Relaxed surfaces of Sr2La2O5 (Cmce)

Miller indices refer to the conventional cell with roughly a = 12.4 Å, b = 6.9 Å, c = 6.9 Å. A slab's termination, or an adsorbate's site, needn't be the most stable one. Unless it was free, the lattice is the bulk crystal's, which may come from another functional.

A (110) slab (16 La, 40 O and 16 Sr atoms), relaxed in RPBE with the first 38 atoms held:
72
Lattice="7.1374 0 0 0 13.9569 0 0 0 27.7788" pbc="T T F"
O 3.756 0 10.855
O 3.756 6.978 10.855
O 1.798 4.551 11.04
O 1.798 11.53 11.04
La 3.174 2.299 11.899
La 3.174 9.277 11.899
Sr 6.01 0 12.111
O 1.192 1.062 12.128
Sr 6.01 6.978 12.111
O 1.192 8.04 12.128
Sr 6.948 3.489 12.634
O 4.628 4.551 12.617
Sr 6.948 10.468 12.634
O 4.628 11.53 12.617
La 2.647 5.788 12.845
La 2.647 12.766 12.845
O 4.022 1.062 13.704
O 4.022 8.04 13.704
O 2.065 3.489 13.889
O 2.065 10.468 13.889
O 0.108 5.917 14.075
O 0.108 12.895 14.075
La 1.483 1.191 14.933
La 1.483 8.169 14.933
Sr 4.319 3.489 15.145
Sr 4.319 10.468 15.145
O 6.639 2.427 15.162
O 6.639 9.406 15.162
Sr 5.257 0 15.668
O 2.937 5.917 15.651
Sr 5.257 6.978 15.668
O 2.937 12.895 15.651
La 0.956 4.68 15.88
La 0.956 11.658 15.88
O 2.331 2.427 16.739
O 2.331 9.406 16.739
O 0.374 0 16.924
O 0.374 6.978 16.924
O 2.767 5.46 8.32
O 6.075 10.183 8.254
O 3.156 12.779 8.309
Sr 1.251 10.912 8.634
La 4.591 0.967 8.838
Sr 0.953 3.898 8.949
La 5.029 8.262 8.884
O 2.909 9.268 9.095
O 2.665 2.174 9.24
O 6.321 6.171 9.386
O 6.259 13.295 9.532
Sr 1.59 7.16 9.599
La 4.64 11.578 9.582
Sr 1.489 0.038 9.745
La 4.332 4.853 9.737
O 5.713 2.692 9.991
O 5.489 9.259 10.907
O 5.778 4.698 16.871
O 5.554 11.265 17.787
La 6.935 9.103 18.042
Sr 2.64 13.919 18.034
O 5.008 0.662 18.247
La 6.627 2.379 18.196
Sr 2.54 6.797 18.18
O 4.946 7.786 18.392
O 1.464 11.783 18.539
O 1.221 4.689 18.683
Sr 3.177 10.059 18.83
La 6.238 5.695 18.895
La 6.676 12.99 18.941
Sr 2.879 3.044 19.145
O 0.974 1.178 19.469
O 5.193 3.774 19.525
O 1.363 8.496 19.459

A (110) slab with H added as an adsorbate (1 H, 16 La, 40 O and 16 Sr atoms), relaxed in RPBE with the first 51 atoms held:
73
Lattice="7.1374 0 0 0 13.9569 0 0 0 27.7788" pbc="T T F"
O 6.075 10.183 7.004
O 2.767 5.46 7.07
O 3.156 12.779 7.059
Sr 1.251 10.912 7.384
La 4.591 0.967 7.588
La 5.029 8.262 7.634
Sr 0.953 3.898 7.699
O 2.909 9.268 7.845
O 2.665 2.174 7.99
O 6.321 6.171 8.136
Sr 1.59 7.16 8.349
La 4.64 11.578 8.332
O 6.259 13.295 8.282
Sr 1.489 0.038 8.495
La 4.332 4.853 8.487
O 5.713 2.692 8.741
O 3.756 0 9.605
O 3.756 6.978 9.605
O 5.489 9.259 9.657
O 1.798 4.551 9.79
O 1.798 11.53 9.79
La 3.174 2.299 10.649
La 3.174 9.277 10.649
Sr 6.01 0 10.861
O 1.192 1.062 10.878
Sr 6.01 6.978 10.861
O 1.192 8.04 10.878
Sr 6.948 3.489 11.384
O 4.628 4.551 11.367
Sr 6.948 10.468 11.384
O 4.628 11.53 11.367
La 2.647 5.788 11.595
La 2.647 12.766 11.595
O 4.022 1.062 12.454
O 4.022 8.04 12.454
O 2.065 3.489 12.639
O 2.065 10.468 12.639
O 0.108 5.917 12.825
O 0.108 12.895 12.825
La 1.483 1.191 13.683
La 1.483 8.169 13.683
O 6.639 2.427 13.912
Sr 4.319 3.489 13.895
O 6.639 9.406 13.912
Sr 4.319 10.468 13.895
Sr 5.257 0 14.418
O 2.937 5.917 14.401
Sr 5.257 6.978 14.418
O 2.937 12.895 14.401
La 0.956 4.68 14.63
La 0.956 11.658 14.63
O 2.463 9.391 15.44
O 2.565 2.297 15.461
O 5.826 4.787 15.598
O 0.273 13.813 15.613
O 0.426 7.177 15.744
O 5.514 11.188 16.382
La 6.842 9.187 16.723
Sr 2.624 6.824 16.839
Sr 2.596 13.892 16.783
La 6.521 2.316 16.947
O 4.985 0.592 17.054
O 4.992 7.809 17.066
O 1.355 11.671 17.235
O 1.263 4.733 17.323
La 6.275 5.697 17.639
Sr 3.285 10.192 17.553
La 6.594 12.892 17.715
Sr 2.846 3.028 17.884
O 0.929 1.21 18.136
O 5.165 3.805 18.222
O 1.482 8.435 18.395
H 1.358 8.541 19.352

A (110) slab with H added as an adsorbate (1 H, 16 La, 40 O and 16 Sr atoms), relaxed in RPBE with the first 51 atoms held:
73
Lattice="7.1374 0 0 0 13.9569 0 0 0 27.7788" pbc="T T F"
O 6.075 10.183 7.004
O 2.767 5.46 7.07
O 3.156 12.779 7.059
Sr 1.251 10.912 7.384
La 4.591 0.967 7.588
La 5.029 8.262 7.634
Sr 0.953 3.898 7.699
O 2.909 9.268 7.845
O 2.665 2.174 7.99
O 6.321 6.171 8.136
Sr 1.59 7.16 8.349
La 4.64 11.578 8.332
O 6.259 13.295 8.282
Sr 1.489 0.038 8.495
La 4.332 4.853 8.487
O 5.713 2.692 8.741
O 3.756 0 9.605
O 3.756 6.978 9.605
O 5.489 9.259 9.657
O 1.798 4.551 9.79
O 1.798 11.53 9.79
La 3.174 2.299 10.649
La 3.174 9.277 10.649
Sr 6.01 0 10.861
O 1.192 1.062 10.878
Sr 6.01 6.978 10.861
O 1.192 8.04 10.878
Sr 6.948 3.489 11.384
O 4.628 4.551 11.367
Sr 6.948 10.468 11.384
O 4.628 11.53 11.367
La 2.647 5.788 11.595
La 2.647 12.766 11.595
O 4.022 1.062 12.454
O 4.022 8.04 12.454
O 2.065 3.489 12.639
O 2.065 10.468 12.639
O 0.108 5.917 12.825
O 0.108 12.895 12.825
La 1.483 1.191 13.683
La 1.483 8.169 13.683
O 6.639 2.427 13.912
Sr 4.319 3.489 13.895
O 6.639 9.406 13.912
Sr 4.319 10.468 13.895
Sr 5.257 0 14.418
O 2.937 5.917 14.401
Sr 5.257 6.978 14.418
O 2.937 12.895 14.401
La 0.956 4.68 14.63
La 0.956 11.658 14.63
O 2.549 2.31 15.455
O 2.33 9.641 15.473
O 5.815 4.771 15.622
O 0.455 7.111 15.682
O 0.342 13.77 15.703
O 5.9 11.318 16.307
Sr 2.596 0.005 16.813
La 7.016 9.084 16.828
Sr 2.582 6.689 16.921
O 4.976 0.657 17.036
La 6.557 2.42 16.97
O 4.945 7.785 17.089
O 1.192 4.649 17.351
La 6.244 5.731 17.665
Sr 3.329 9.861 17.706
La 6.465 12.985 17.726
Sr 2.85 3.035 17.93
O 1.649 11.85 17.947
O 0.952 1.324 18.152
O 1.484 8.396 18.18
O 5.152 3.85 18.265
H 1.816 11.913 18.91

A (110) slab (16 La, 40 O and 16 Sr atoms), relaxed in RPBE with the first 51 atoms held:
72
Lattice="7.1374 0 0 0 13.9569 0 0 0 27.7788" pbc="T T F"
O 6.075 10.183 7.004
O 2.767 5.46 7.07
O 3.156 12.779 7.059
Sr 1.251 10.912 7.384
La 4.591 0.967 7.588
La 5.029 8.262 7.634
Sr 0.953 3.898 7.699
O 2.909 9.268 7.845
O 2.665 2.174 7.99
O 6.321 6.171 8.136
Sr 1.59 7.16 8.349
La 4.64 11.578 8.332
O 6.259 13.295 8.282
Sr 1.489 0.038 8.495
La 4.332 4.853 8.487
O 5.713 2.692 8.741
O 3.756 0 9.605
O 3.756 6.978 9.605
O 5.489 9.259 9.657
O 1.798 4.551 9.79
O 1.798 11.53 9.79
La 3.174 2.299 10.649
La 3.174 9.277 10.649
Sr 6.01 0 10.861
O 1.192 1.062 10.878
Sr 6.01 6.978 10.861
O 1.192 8.04 10.878
Sr 6.948 3.489 11.384
O 4.628 4.551 11.367
Sr 6.948 10.468 11.384
O 4.628 11.53 11.367
La 2.647 5.788 11.595
La 2.647 12.766 11.595
O 4.022 1.062 12.454
O 4.022 8.04 12.454
O 2.065 3.489 12.639
O 2.065 10.468 12.639
O 0.108 5.917 12.825
O 0.108 12.895 12.825
La 1.483 1.191 13.683
La 1.483 8.169 13.683
O 6.639 2.427 13.912
Sr 4.319 3.489 13.895
O 6.639 9.406 13.912
Sr 4.319 10.468 13.895
Sr 5.257 0 14.418
O 2.937 5.917 14.401
Sr 5.257 6.978 14.418
O 2.937 12.895 14.401
La 0.956 4.68 14.63
La 0.956 11.658 14.63
O 2.602 2.24 15.442
O 2.48 9.471 15.367
O 5.805 4.739 15.623
O 0.236 13.764 15.633
O 0.417 7.106 15.685
La 6.939 9.114 16.845
O 5.446 11.18 16.784
Sr 2.636 13.861 16.773
Sr 2.566 6.784 16.923
La 6.538 2.354 17.008
O 4.984 0.621 17.136
O 4.971 7.724 17.175
O 1.243 4.645 17.32
O 1.417 11.712 17.293
La 6.265 5.704 17.643
Sr 3.209 10.053 17.556
La 6.639 12.922 17.739
Sr 2.886 2.992 17.853
O 0.982 1.197 18.157
O 1.392 8.458 18.208
O 5.192 3.78 18.291

A (110) slab (16 La, 40 O and 16 Sr atoms), relaxed in r2SCAN with the first 30 atoms held:
72
Lattice="7.0222 0 0 0 13.7153 0 0 0 27.5653" pbc="T T F"
La 4.812 1.145 11.799
La 4.812 8.003 11.799
Sr 0.558 3.429 12.031
Sr 0.558 10.286 12.031
O 2.839 2.387 12.062
O 2.839 9.245 12.062
O 6.235 5.816 12.521
O 6.235 12.673 12.521
Sr 1.495 0 12.552
Sr 1.495 6.858 12.552
La 4.263 4.574 12.785
La 4.263 11.432 12.785
O 5.629 2.387 13.613
O 5.629 9.245 13.613
O 3.709 0 13.783
O 3.709 6.858 13.783
O 1.789 4.471 13.953
O 1.789 11.328 13.953
La 3.155 2.284 14.78
La 3.155 9.141 14.78
Sr 5.923 0 15.013
O 1.183 1.042 15.044
Sr 5.923 6.858 15.013
O 1.183 7.9 15.044
Sr 6.861 3.429 15.534
O 4.579 4.471 15.503
Sr 6.861 10.286 15.534
O 4.579 11.328 15.503
La 2.607 5.713 15.767
La 2.607 12.57 15.767
O 0.569 0.328 8.237
O 4.345 4.84 8.324
O 4.759 11.381 8.354
Sr 2.795 13.171 8.67
La 6.553 2.25 8.828
La 6.218 9.346 8.762
Sr 2.511 6.408 8.971
O 4.51 1.084 9.183
O 4.37 8.025 9.235
O 0.856 4.256 9.368
O 0.839 10.989 9.389
Sr 3.167 3.198 9.596
La 6.227 12.658 9.577
La 5.864 5.591 9.71
Sr 3.116 10.163 9.74
O 0.385 7.656 9.908
O 0.05 1.243 10.837
O 5.319 3.521 10.781
O 5.465 10.156 10.838
O 3.226 12.523 11.01
O 3.351 5.88 11.09
O 4.067 0.977 16.475
O 4.192 8.05 16.555
O 0.347 5.615 16.729
O 1.954 10.417 16.727
O 2.1 3.336 16.784
O 0.011 12.916 17.657
Sr 4.303 10.41 17.825
La 1.554 1.266 17.855
Sr 4.251 3.66 17.969
La 1.192 7.915 17.989
O 6.563 2.601 18.197
O 6.579 9.584 18.177
O 3.048 12.548 18.331
O 2.908 5.774 18.382
Sr 4.908 0.449 18.594
La 0.865 4.607 18.738
La 1.2 11.227 18.803
Sr 4.623 7.402 18.895
O 3.073 2.018 19.241
O 2.659 9.192 19.211
O 6.85 6.53 19.328

A (312) slab (20 La, 50 O and 20 Sr atoms), relaxed in r2SCAN with the first 39 atoms held:
90
Lattice="9.8152 0 0 -0.2835 11.9285 0 0 0 29.102" pbc="T T F"
La 6.551 1.368 12.096
O 8.139 3.352 12.099
La -0.087 5.337 12.102
O 9.43 8.057 12.185
O 4.44 7.6 12.276
Sr 2.975 1.607 12.39
O 1.365 3.531 12.461
La 4.286 10.324 12.507
O 9.056 0.555 12.725
Sr 7.07 8.108 13.033
O 1.905 6.363 13.325
Sr 6.555 4.618 13.616
O 4.853 0.242 13.925
La 9.338 2.402 14.142
O 2.444 9.195 14.189
Sr 0.835 11.118 14.259
O 9.185 5.126 14.373
O 4.195 4.669 14.464
La 3.897 7.389 14.548
O 7.06 2.15 14.638
O 5.486 9.373 14.551
La 7.074 11.358 14.554
O 2.07 1.693 14.729
Sr 0.321 7.629 14.843
O 8.527 9.552 14.913
La 1.916 4.416 14.96
O 6.402 6.576 15.177
Sr 4.699 2.2 15.486
O 9.35 0.455 15.777
Sr 3.902 10.639 16.069
O 2.199 6.264 16.377
O 0.074 3.288 16.641
La 6.685 8.423 16.595
Sr 8.28 5.211 16.712
O 6.531 11.147 16.826
O 1.541 10.69 16.917
La 1.527 1.482 17
O 3.115 3.466 17.003
La 4.704 5.451 17.006
O 4.28 0.172 8.19
O 7.159 6.306 8.691
Sr 1.863 4.512 8.956
La 4.524 2.137 9.318
O 4.298 4.581 9.449
Sr 5.837 11.023 9.386
La 8.822 7.524 9.525
La 2.355 11.179 9.524
O 9.386 4.383 9.727
O 0.652 9.4 9.659
O 7.054 1.627 9.811
O 2.22 1.959 9.785
La 7.034 4.401 9.941
Sr 5.32 7.449 9.883
O 7.265 9.041 9.889
O 3.872 9.514 10.12
O 1.648 6.314 10.424
Sr 9.654 2.141 10.589
O 4.612 0.34 10.966
Sr 8.923 10.398 11.32
La 1.932 8.272 11.506
O 7.178 6.055 11.588
Sr 3.543 5.054 11.831
O 5.035 3.1 11.929
O 1.763 11.062 11.927
O 6.598 10.675 12.24
Sr 7.737 1.795 17.164
O 4.391 8.157 17.201
O 9.236 7.674 17.293
O 6.085 3.63 17.388
La 8.999 10.503 17.399
Sr 1.967 8.277 17.664
O 4.023 0.624 17.885
O 6.67 6.443 18.21
Sr 1.544 4.614 18.515
O 9.562 0.475 18.652
La 4.312 2.618 19.012
O 7.14 9.288 19.014
Sr 5.831 11.395 19.146
O 4.164 5.088 19.315
O 9.006 4.657 19.399
O 0.624 9.4 19.435
La 2.037 11.19 19.401
O 1.952 2.301 19.518
La 8.619 7.687 19.598
O 6.694 2.004 19.742
Sr 5.115 7.897 19.706
O 3.854 10.079 19.787
La 6.733 4.783 19.871
Sr 9.328 2.241 20.124
O 6.965 6.734 20.938

A (112) slab (32 La, 80 O and 32 Sr atoms), relaxed in r2SCAN with the first 54 atoms held:
144
Lattice="13.7621 0 0 -0.4044 14.0386 0 0 0 27.5296" pbc="T T F"
Sr 0.525 5.544 11.665
Sr 0.322 12.564 11.665
O 12.454 3.54 11.78
O 12.251 10.56 11.78
O 3.193 5.934 12.004
O 2.991 12.953 12.004
O 10.469 6.06 12.233
O 10.267 13.079 12.233
O 6.602 0.664 12.324
O 1.654 3.362 12.279
O 6.399 7.683 12.324
O 1.452 10.381 12.279
O 0.115 0.79 12.553
O -0.087 7.81 12.553
O 4.617 3.184 12.777
O 4.415 10.203 12.777
Sr 2.784 1.18 12.892
Sr 2.582 8.199 12.892
O 7.823 4.933 13.097
O 7.621 11.952 13.097
Sr 10.042 3.765 13.152
Sr 9.84 10.784 13.152
La 5.609 5.687 13.269
La 5.407 12.707 13.269
La 8.914 0.415 13.768
O 11.172 1.583 13.765
La 13.43 2.75 13.761
La 8.712 7.434 13.768
O 10.97 8.602 13.765
La 13.228 9.77 13.761
La 2.771 4.497 14.26
La 2.569 11.516 14.26
O 0.557 5.251 14.433
Sr 12.1 6.419 14.378
O 0.355 12.271 14.433
Sr 11.897 13.439 14.378
Sr 5.798 1.986 14.638
Sr 5.596 9.005 14.638
O 3.763 7.001 14.753
O 3.561 14.02 14.753
O 8.467 2.375 14.977
O 8.265 9.394 14.977
O 1.98 2.501 15.205
O 1.778 9.521 15.205
O 11.673 4.124 15.297
O 6.726 6.822 15.251
O 11.471 11.144 15.297
O 6.523 13.842 15.251
O 5.186 4.251 15.526
O 4.984 11.27 15.526
O 9.688 6.644 15.749
O 9.486 13.663 15.749
Sr 7.855 4.64 15.864
Sr 7.653 11.659 15.864
La 11.9 0.748 7.803
La 12.076 7.605 7.916
O 0.355 8.298 7.853
La 6.262 4.853 8.516
La 6.047 11.776 8.506
Sr 1.897 6.576 8.625
Sr 1.806 13.531 8.616
O 11.298 2.556 8.735
O 4.149 5.608 8.681
O 3.981 12.652 8.671
O 7 13.953 8.916
O 13.683 0.462 8.978
Sr 8.668 2.031 8.999
O 7.103 7.04 8.963
Sr 8.752 8.867 8.955
O 11.418 9.445 8.992
O 10.19 6.923 9.267
O 10.269 13.838 9.295
O 6.028 2.733 9.354
O 5.424 9.853 9.496
O 1.417 4.418 9.6
O 1.114 11.556 9.628
O 8.379 11.207 9.663
O 8.593 4.277 9.755
O 12.927 6.676 9.826
Sr 11.141 4.736 9.93
Sr 10.851 11.527 9.97
Sr 5.151 0.509 10.127
O 2.752 1.476 10.133
La 0.457 9.417 10.081
Sr 4.873 7.529 10.152
O 2.503 8.467 10.217
La 0.693 2.425 10.296
La 3.664 4.05 10.663
La 3.457 11.004 10.693
O 5.934 5.183 10.837
La 8.209 6.256 10.841
O 5.786 12.237 10.839
La 7.98 13.221 10.831
La 11.458 1.083 11.345
La 11.357 8.03 11.293
O 9.28 1.726 11.43
O 9.082 8.797 11.47
Sr 6.798 9.998 11.535
Sr 6.982 3.021 11.6
Sr 1.398 7.163 15.93
Sr 1.582 0.187 15.995
O 13.06 1.387 16.059
O 12.862 8.459 16.099
La 10.785 2.155 16.237
La 10.684 9.101 16.184
La 0.17 3.928 16.689
O 2.445 5.001 16.693
La -0.005 11.002 16.699
O 2.19 11.986 16.691
La 4.519 13.219 16.837
La 4.716 6.134 16.867
La 7.687 7.759 17.233
O 5.877 1.718 17.313
La 7.923 0.767 17.449
Sr 3.507 2.655 17.377
O 5.628 8.709 17.397
Sr 3.229 9.675 17.402
Sr 11.001 5.448 17.6
Sr 10.887 12.696 17.559
O 9.215 3.508 17.704
O 13.549 5.908 17.774
O 6.963 5.766 17.93
O 6.861 12.667 17.901
O 13.359 13.016 17.866
O 2.955 0.331 18.034
O 2.352 7.452 18.175
O 11.469 10.385 18.234
O 11.952 3.262 18.263
O 10.724 0.739 18.538
Sr 13.474 8.153 18.53
Sr 13.39 1.318 18.575
O 1.277 3.144 18.567
O 8.459 9.722 18.552
O 0.975 10.27 18.614
O 4.231 4.577 18.848
O 10.844 7.628 18.795
Sr 6.483 3.608 18.904
Sr 6.17 10.692 18.914
O 3.994 11.571 18.859
La 2.118 5.331 19.013
La 1.928 12.447 19.024
La 10.066 2.579 19.614
O 8.025 1.887 19.677
La 10.242 9.437 19.726

A (201) slab (12 La, 30 O and 12 Sr atoms), relaxed in r2SCAN with the first 18 atoms held:
54
Lattice="6.8212 0 0 -3.4106 9.2036 0 0 0 28.6016" pbc="T T F"
La 1.141 5.272 12.394
O 1.081 7.966 12.663
Sr 0 1.881 12.758
O 2.329 3.283 12.754
O 3.411 6.125 13.157
Sr 3.411 1.166 13.557
O -2.329 8.968 13.56
O -1.081 4.285 13.651
La -1.141 6.979 13.921
La 2.27 7.827 14.681
O 5.74 1.317 14.95
Sr 3.411 4.436 15.045
O 1.081 5.837 15.041
O 0 8.68 15.444
O 2.329 2.319 15.847
Sr 0 3.721 15.844
O -2.329 6.84 15.938
La 1.141 0.33 16.208
La 1.407 0.148 8.009
O 0.687 2.633 8.225
O -1.332 7.205 8.3
Sr 3.346 6.133 8.362
O 3.354 1.078 8.646
O 2.74 8.55 8.882
Sr -0.214 5.152 9.058
O 4.394 4.039 9.191
La 5.52 1.832 9.276
La 2.19 2.753 10.019
O 2.06 5.661 10.264
Sr 0.168 8.398 10.412
O 1.314 0.651 10.499
O -0.006 3.572 10.914
O -1.097 6.398 11.307
Sr 3.527 7.863 11.294
O 4.595 1.706 11.41
La 4.538 4.363 11.698
La 4.538 1.239 16.904
O 4.595 3.896 17.192
Sr 0.117 6.943 17.307
O 2.314 8.408 17.294
O -0.006 2.03 17.687
O 1.314 4.951 18.102
Sr 3.578 6.408 18.189
O -1.351 9.145 18.337
La 2.19 2.849 18.582
La -1.301 3.77 19.325
O 4.394 1.563 19.41
Sr 6.607 0.45 19.544
O -0.67 6.256 19.72
O 3.354 4.524 19.956
Sr -0.065 8.673 20.24
O 2.079 7.601 20.301
O 0.687 2.969 20.377
La 1.407 5.454 20.593

A (011) slab (20 La, 50 O and 20 Sr atoms), relaxed in r2SCAN:
90
Lattice="9.6724 0 0 0 12.2767 0 0 0 27.1458" pbc="T T F"
La 4.862 6.138 8.107
O 9.633 4.149 8.233
O 9.633 8.127 8.233
O 2.601 6.138 8.576
Sr 2.252 3.448 8.685
O 7.14 6.138 8.683
Sr 2.252 8.829 8.685
La 5.499 0 8.828
La 9.058 0 8.895
Sr 7.44 3.708 8.941
Sr 7.44 8.569 8.941
O 3.998 1.632 8.955
O 3.998 10.645 8.955
La 0.137 6.138 9.149
O 0.945 1.513 9.175
O 0.945 10.763 9.175
O 4.913 4.592 9.678
O 4.913 7.685 9.678
O 7.28 1.48 9.915
O 7.28 10.797 9.915
La 2.484 0 10.241
O 4.979 0 11.122
O 1.567 4.547 11.15
O 1.567 7.729 11.15
Sr 0.101 2.562 11.232
Sr 4.792 2.559 11.171
O 8.105 4.459 11.244
La 3.239 6.138 11.191
O 8.105 7.818 11.244
Sr 0.101 9.715 11.232
Sr 4.792 9.718 11.171
O 9.558 0 11.26
La 6.467 6.138 11.263
La 7.269 0 11.946
O 2.517 1.584 12.111
O 2.517 10.692 12.111
O 4.829 4.564 12.706
La 0.053 6.138 12.66
O 4.829 7.713 12.706
O 5.831 1.574 13.51
O 5.831 10.703 13.51
La 0.861 0 13.587
La 4.052 0 13.559
O 8.755 1.574 13.635
Sr 2.457 3.615 13.573
Sr 7.293 3.598 13.573
O 2.457 6.138 13.573
O 7.293 6.138 13.573
Sr 2.457 8.661 13.573
Sr 7.293 8.678 13.573
O 8.755 10.703 13.635
O 0.085 4.564 14.44
O 0.085 7.713 14.44
La 4.861 6.138 14.486
O 2.397 1.584 15.035
O 2.397 10.692 15.035
La 7.317 0 15.2
O 5.028 0 15.885
Sr 4.813 2.562 15.914
O 6.481 4.459 15.902
La 8.119 6.138 15.883
O 6.481 7.818 15.902
Sr 4.813 9.715 15.914
O 9.607 0 16.024
Sr 0.121 2.559 15.974
O 3.347 4.547 15.996
La 1.675 6.138 15.955
O 3.347 7.729 15.996
Sr 0.121 9.718 15.974
La 2.429 0 16.904
O 7.306 1.48 17.231
O 7.306 10.797 17.231
O 0.001 4.592 17.468
O 0.001 7.685 17.468
O 3.969 1.513 17.971
La 4.777 6.138 17.997
O 3.969 10.763 17.971
O 0.916 1.632 18.191
Sr 7.146 3.708 18.205
Sr 7.146 8.569 18.205
O 0.916 10.645 18.191
La 5.528 0 18.251
La 9.087 0 18.318
Sr 2.661 3.448 18.46
O 7.446 6.138 18.463
Sr 2.661 8.829 18.46
O 2.312 6.138 18.569
O 4.953 4.149 18.912
O 4.953 8.127 18.912
La 0.051 6.138 19.039

A (101) slab (16 La, 40 O and 16 Sr atoms), relaxed in r2SCAN:
72
Lattice="6.8212 0 0 0 14.0621 0 0 0 27.6139" pbc="T T F"
O 6.366 10.247 8.02
O 2.54 12.625 8.155
O 4.4 5.55 8.294
La 2.641 4.152 8.766
La 4.363 11.029 8.765
Sr 0.169 8.224 9.107
Sr 6.551 1.086 9.237
O 1.245 5.956 9.245
La 1.005 11.548 9.274
O 5.63 12.961 9.315
O 4.473 2.559 9.434
O 2.331 9.5 9.489
Sr 3.349 0.173 9.716
La 5.808 4.651 9.79
Sr 3.47 7.306 9.765
O 0.961 3.044 10.059
O 5.461 10.069 10.752
O 3.43 4.967 10.879
O 3.368 12.111 10.925
O 1.074 0.02 10.951
O 5.789 6.876 10.952
La 5.702 12.484 11.782
La 1.216 5.594 11.86
Sr 3.629 2.802 12.035
Sr 3.283 9.871 12.003
O 4.708 0.624 12.075
O 2.333 7.562 12.087
O 5.877 4.104 12.426
Sr 0.164 1.837 12.521
Sr 6.71 8.912 12.548
O 0.942 11.167 12.573
La 2.228 13.053 12.784
La 4.623 6.107 12.922
O 2.443 4.775 13.724
O 4.459 11.896 13.729
O 0.041 6.651 13.775
O 0.041 13.757 13.839
O 2.443 1.571 13.89
O 4.459 8.512 13.884
La 4.623 0.239 14.692
La 2.228 7.356 14.83
O 0.942 9.242 15.041
Sr 0.164 4.509 15.093
Sr 6.71 11.496 15.066
O 5.877 2.242 15.187
O 4.708 5.722 15.539
O 2.333 12.846 15.527
Sr 3.629 3.544 15.579
Sr 3.283 10.537 15.611
La 1.216 0.752 15.754
La 5.702 7.924 15.832
O 3.43 1.379 16.735
O 1.074 6.326 16.663
O 3.368 8.297 16.689
O 5.789 13.532 16.662
O 5.461 10.339 16.862
O 0.961 3.302 17.555
La 5.808 1.695 17.824
Sr 3.47 13.102 17.849
Sr 3.349 6.173 17.898
O 2.331 10.908 18.125
O 4.473 3.787 18.18
O 5.63 7.447 18.299
La 1.005 8.86 18.34
O 1.245 0.39 18.369
Sr 6.551 5.26 18.377
Sr 0.169 12.184 18.507
La 2.641 2.194 18.848
La 4.363 9.379 18.849
O 4.4 0.796 19.32
O 2.54 7.783 19.458
O 6.366 10.161 19.594

A (100) slab (8 La, 20 O and 8 Sr atoms), relaxed in r2SCAN:
36
Lattice="6.8212 0 0 0 6.8577 0 0 0 26.844" pbc="T T F"
Sr 0 0 8.027
Sr 3.411 3.429 8.027
O 4.567 1.177 8.755
O 1.156 2.252 8.755
O 5.665 4.606 8.755
O 2.254 5.681 8.755
O 0 0 10.367
La 2.302 1.12 10.356
La 5.712 2.309 10.356
O 3.411 3.429 10.367
La 1.109 4.548 10.356
La 4.519 5.738 10.356
O 4.51 1.053 11.948
O 1.099 2.375 11.948
O 5.722 4.482 11.948
O 2.311 5.804 11.948
Sr 0 0 12.889
Sr 3.411 3.429 12.889
Sr 3.411 0 13.955
Sr 0 3.429 13.955
O 1.099 1.053 14.896
O 4.51 2.375 14.896
O 2.311 4.482 14.896
O 5.722 5.804 14.896
O 3.411 0 16.477
La 5.712 1.12 16.488
La 2.302 2.309 16.488
O 0 3.429 16.477
La 4.519 4.548 16.488
La 1.109 5.738 16.488
O 1.156 1.177 18.089
O 4.567 2.252 18.089
O 2.254 4.606 18.089
O 5.665 5.681 18.089
Sr 3.411 0 18.817
Sr 0 3.429 18.817

A (313) slab (24 La, 60 O and 24 Sr atoms), relaxed in r2SCAN with the first 45 atoms held:
108
Lattice="11.9318 0 0 -5.6161 12.5641 0 0 0 28.2673" pbc="T T F"
La -3.67 8.468 11.969
La 5.337 10.559 11.973
O -3.868 10.804 12.009
O -0.943 8.6 12.179
Sr 1.855 0.719 12.381
Sr 5.013 7.001 12.381
O 0.573 11.452 12.431
O 3.052 5.454 12.617
O 3.497 9.247 12.6
Sr 10.31 1.419 12.836
O 5.976 3.25 12.786
Sr 1.536 7.701 12.836
O 7.492 6.102 13.038
O -1.515 3.897 13.207
La 1.212 4.142 13.244
La -1.713 6.234 13.247
O 3.158 2.539 13.566
O 6.316 8.821 13.566
La 5.104 0.936 13.888
O 7.831 1.181 13.925
La 2.413 11.408 13.885
O 5.139 11.54 14.094
O 0.339 1.828 14.346
Sr 7.937 3.659 14.296
Sr -0.837 9.941 14.296
O -2.798 8.395 14.532
O -2.352 12.188 14.516
O 0.127 6.191 14.701
Sr 4.461 4.359 14.752
Sr -4.313 10.641 14.752
O 1.643 9.042 14.953
O 4.568 6.838 15.123
La 7.294 7.083 15.159
La 4.37 9.174 15.163
O 9.24 5.479 15.481
O 0.466 11.761 15.481
La 2.179 1.784 15.8
La -0.745 3.876 15.804
O 1.981 4.121 15.84
O 4.906 1.917 16.009
Sr 10.862 0.318 16.211
Sr 2.088 6.6 16.211
O 6.422 4.768 16.262
O 9.347 2.564 16.431
O 3.285 11.335 16.447
O 3.589 6.21 8.023
O 11.894 -0.001 8.197
La 5.009 4.608 8.215
Sr 4.756 1.039 8.791
O 3.344 3.239 8.817
O -0.071 5.544 8.924
Sr 1.341 1.776 9.06
Sr 4.363 8.118 9.261
La 10.013 0.202 9.392
La -4.427 10.848 9.376
O -2.873 12.428 9.36
O 4.3 10.513 9.56
O 0.903 12.237 9.55
O 6.067 2.938 9.662
La 1.951 5.591 9.745
O -2.585 9.285 9.755
La -0.888 7.543 9.985
O 1.808 7.882 10.176
O 5.14 5.592 10.305
O 9.105 2.355 10.645
Sr -1.113 4.111 10.586
Sr 2.043 10.335 10.553
O 6.312 8.66 10.677
O -2.537 6.185 10.865
O 11.731 0.258 10.988
Sr 7.385 4.708 10.97
Sr -1.358 11.122 10.963
O 1.381 3.118 11.131
La 7.103 1.188 11.196
La 4.098 3.366 11.352
O 4.39 1.036 11.464
O 3.32 12.153 11.696
O 0.214 5.843 11.778
Sr 7.43 1.015 16.527
O 6.274 9.173 16.63
Sr -1.246 7.237 16.781
La -1.391 12.133 17.028
O -1.379 9.798 17.052
La 1.333 9.996 17.148
O -4.041 11.833 17.326
O 0.232 2.095 17.38
O 3.45 8.424 17.352
La 8.313 4.724 17.582
O 8.022 7.017 17.741
La 5.332 6.937 17.763
Sr -3.673 9.397 17.919
O -1.12 4.734 17.952
Sr 5.07 3.075 18.126
O 0.882 7.587 18.077
O 2.98 1.88 18.349
O 0.486 12.307 18.281
Sr 1.499 4.123 18.52
O 3.593 5.526 18.472
Sr 4.666 10.351 18.453
O 7.671 2.59 18.862
O 10.42 0.253 18.993
La 10.238 2.544 18.969
La 1.149 0.774 19.143
La 2.647 7.851 19.541
O 2.45 10.158 19.461
O 4.949 8.177 19.603
Sr 2.198 12.524 19.749
O 0.303 2.612 20.103
